Relaxed structures: W(110) on LaScO3(001) (orthorhombic perovskite structure)

The metal film is strained to fit the substrate, and the learned potential PET-MAD placed it. DFT then relaxed the substrate's upper half and the film's two nearest planes, with the rest of the film rigid.

The substrate's slab alone (16 La, 48 O and 16 Sc atoms), relaxed in r2SCAN+rVV10:
80
Lattice="5.7757 8.0714 0 -5.7757 8.0714 0 0 0 29.8836" pbc="T T F"
O -2.062 4.114 5.5
O -2.063 8.003 5.502
O 3.713 8.003 5.502
O -2.062 12.186 5.5
O 0.271 2.022 5.806
O 0.271 10.094 5.806
La -3.091 10.095 6.149
La 2.684 10.095 6.149
La -3.079 6.058 6.321
La 2.697 6.058 6.321
Sc -0.246 3.96 6.371
Sc -0.246 8.155 6.372
Sc 5.529 8.155 6.372
Sc -0.246 12.032 6.371
O 0.149 6.058 6.53
O 0.149 14.13 6.53
O 1.631 3.757 7.514
O -4.145 8.366 7.516
O 1.63 8.366 7.516
O 1.631 11.828 7.514
O -1.11 3.684 8.126
O -1.109 8.428 8.128
O 4.667 8.428 8.128
O -1.11 11.755 8.126
O -2.651 6.056 8.607
O 3.124 6.056 8.607
La 0.253 2.021 9.157
Sc 2.877 4.042 9.165
La -0.192 6.056 9.18
Sc -2.899 8.07 9.166
Sc 2.876 8.07 9.166
La 0.253 10.093 9.157
Sc 2.877 12.114 9.165
La -0.192 14.127 9.18
O -3.073 10.092 9.693
O 2.703 10.092 9.693
O 1.18 4.453 10.339
O -4.596 7.654 10.339
O 1.18 7.654 10.339
O 1.18 12.525 10.339
O -1.699 4.5 10.844
O -1.7 7.611 10.845
O 4.076 7.611 10.845
O -1.699 12.572 10.844
O -0.204 2.019 11.5
O -0.204 10.091 11.5
Sc -0.02 4.046 12.024
La -3.081 6.056 12.012
La 2.694 6.056 12.012
Sc -0.02 8.064 12.024
Sc 5.756 8.064 12.024
Sc -0.02 12.118 12.024
La -2.646 10.092 12.051
La 3.129 10.092 12.051
O 0.239 6.055 12.599
O 0.239 14.127 12.599
O 1.761 3.674 13.074
O -4.014 8.436 13.073
O 1.762 8.436 13.073
O 1.761 11.745 13.074
O -1.279 3.746 13.662
O -1.277 8.363 13.664
O 4.498 8.363 13.664
O -1.278 11.817 13.662
O -2.745 6.055 14.688
O 3.031 6.055 14.688
Sc 2.63 3.959 14.826
Sc -3.146 8.152 14.826
Sc 2.63 8.152 14.826
Sc 2.63 12.03 14.826
La -0.198 6.056 14.879
La -0.198 14.127 14.879
La -0.209 2.019 15.023
La -0.209 10.091 15.023
O -2.622 10.091 15.382
O 3.154 10.091 15.382
O 0.811 4.107 15.689
O -4.964 8.003 15.69
O 0.812 8.004 15.69
O 0.811 12.178 15.689

The strained film alone (52 W atoms), relaxed in r2SCAN+rVV10:
52
Lattice="5.7757 8.0714 0 -5.7757 8.0714 0 0 0 29.8836" pbc="T T F"
W -0.966 3.494 18.054
W 2.145 4.115 18.054
W -3.187 5.357 18.054
W -0.077 5.977 18.054
W 3.033 6.598 18.054
W -2.298 7.84 18.054
W 0.812 8.461 18.054
W 3.922 9.082 18.054
W -4.52 9.703 18.054
W -1.41 10.324 18.054
W 1.7 10.944 18.054
W -0.521 12.807 18.054
W 0.367 15.291 18.054
W -0.306 1.32 20.189
W 0.583 3.804 20.189
W -1.638 5.667 20.189
W 1.472 6.287 20.189
W 4.582 6.908 20.189
W -3.86 7.529 20.189
W -0.75 8.15 20.189
W 2.36 8.771 20.189
W -2.971 10.013 20.189
W 0.139 10.634 20.189
W 3.249 11.254 20.189
W -2.083 12.496 20.189
W 1.027 13.117 20.189
W -0.975 3.496 22.418
W 2.135 4.117 22.418
W -3.197 5.359 22.418
W -0.087 5.98 22.418
W 3.023 6.601 22.418
W -2.308 7.843 22.418
W 0.802 8.463 22.418
W 3.912 9.084 22.418
W -4.53 9.705 22.418
W -1.42 10.326 22.418
W 1.69 10.947 22.418
W -0.531 12.81 22.418
W 0.358 15.293 22.418
W -0.309 1.323 24.653
W 0.58 3.807 24.653
W -1.642 5.67 24.653
W 1.468 6.29 24.653
W 4.578 6.911 24.653
W -3.863 7.532 24.653
W -0.753 8.153 24.653
W 2.357 8.774 24.653
W -2.975 10.016 24.653
W 0.135 10.637 24.653
W 3.245 11.257 24.653
W -2.086 12.499 24.653
W 1.024 13.12 24.653
